Relaxed point defects in Ba2FeNbO6 (Fm-3m)

Each is one defect in a periodic cell, named by the atoms that it adds and removes. Nearby atoms may have rearranged, and its site needn't be the most stable one. Unless it was free, the lattice is the bulk crystal's, which may come from another functional.

One O vacancy (Ba16Fe8Nb8O47), relaxed in r2SCAN:
79
Lattice="-8.1164 0 -8.1164 0 -8.1164 8.1164 -8.1164 8.1164 0" pbc="T T T"
O -8.055 0.008 -6.1
Ba -10.149 2.038 -6.079
O -12.174 4.072 -6.069
Ba -14.197 6.042 -6.042
O -8.132 -1.988 -4.065
O -10.134 0.006 -4.06
O -8.132 2.009 -4.064
O -12.175 2.073 -4.061
Fe -16.228 4.057 -4.057
O -14.18 4.065 -4.065
Nb -12.169 4.057 -4.057
O -10.177 4.065 -4.065
O -12.174 6.069 -4.072
Nb -8.104 -0.003 -4.048
O -6.137 0.005 -4.046
Fe -4.059 -0.003 -4.022
Ba -10.112 -2.076 -2.065
O -8.133 0.003 -2.073
Ba -14.203 2.069 -2.069
Ba -10.114 2.073 -2.073
O -12.175 4.061 -2.073
O -8.115 -4.062 -1.989
Ba -6.085 -2.036 -2.03
O -4.076 0.003 -2.002
Ba -6.083 2.032 -2.032
O -8.132 4.064 -2.009
Ba -10.149 6.079 -2.038
O -12.31 0.005 -1.928
O -8.053 -6.082 0.009
O -10.11 -4.052 0.007
Nb -8.104 -4.069 -0.002
O -6.108 -4.04 0.006
Fe -4.064 -4.038 0.001
O -8.116 -2.067 0.003
O -4.068 -1.987 -0.004
O -12.316 -1.92 -0.004
Nb -11.944 0.001 -0.001
O -10.109 -0.001 0.001
Fe -8.017 -0.012 0.012
O -6.075 0.006 -0.006
Nb -4.074 -0.003 0.003
O -2.1 0.026 -0.026
Fe -0.18 -0.027 0.027
O -12.31 1.928 -0.005
O -4.076 2.002 -0.003
O -8.133 2.073 -0.003
Nb -8.104 4.048 0.003
O -6.137 4.046 -0.005
Fe -4.059 4.022 0.003
O -10.134 4.06 -0.006
O -8.055 6.1 -0.008
O -12.316 0.004 1.92
O -8.115 -4.061 2.012
Ba -6.086 -2.036 2.036
Ba -2.035 -2.036 2.036
O -4.068 0.004 1.987
Ba -6.085 2.03 2.036
O -8.132 4.065 1.988
Ba -6.082 -6.042 2.077
O -4.046 -4.066 2.072
Ba -10.108 -2.071 2.071
O -8.116 -0.003 2.067
Ba -10.112 2.065 2.076
O -6.108 -0.006 4.04
Fe -4.064 -0.001 4.038
O -4.048 -6.068 4.058
Fe -8.109 -4.058 4.058
O -6.053 -4.066 4.066
Nb -4.045 -4.059 4.059
O -2.048 -4.065 4.065
O -4.046 -2.072 4.066
O -8.115 -2.012 4.061
O -10.11 -0.007 4.052
Nb -8.104 0.002 4.069
O -8.115 1.989 4.062
Ba -6.082 -2.077 6.042
Ba -2.029 -6.092 6.092
O -4.048 -4.058 6.068
O -8.053 -0.009 6.082
